Relaxed structures from a DFT study of the 180° domain wall on (11-20) in wurtzite ZnS

They can include metastable forms and reference structures, such as a clean host or a free molecule. Learned potentials proposed many of the starting structures, and made any amorphous part.

The unit cell (ZnS), relaxed in r2SCAN+rVV10:
{"group": "P6_3mc", "cell": {"a": 3.715, "c": 6.304}, "sites": [["S", "2b", "1/3", "2/3", 0.4338], ["Zn", "2b", "1/3", "2/3", 0.0662]]}

The unit cell (ZnS), relaxed in LDA:
{"group": "P6_3mc", "cell": {"a": 3.664, "c": 6.222}, "sites": [["S", "2b", "1/3", "2/3", 0.4336], ["Zn", "2b", "1/3", "2/3", 0.0664]]}

The unit cell (ZnS), relaxed in HSE06:
{"group": "P6_3mc", "cell": {"a": 3.758, "c": 6.355}, "sites": [["S", "2b", "1/3", "2/3", 0.4344], ["Zn", "2b", "1/3", "2/3", 0.0656]]}

The unit cell (ZnS), relaxed in r2SCAN:
{"group": "P6_3mc", "cell": {"a": 3.731, "c": 6.322}, "sites": [["S", "2b", "1/3", "2/3", 0.434], ["Zn", "2b", "1/3", "2/3", 0.066]]}

The unit cell (ZnS), relaxed in PBEsol:
{"group": "P6_3mc", "cell": {"a": 3.706, "c": 6.287}, "sites": [["S", "2b", "1/3", "2/3", 0.4339], ["Zn", "2b", "1/3", "2/3", 0.0661]]}
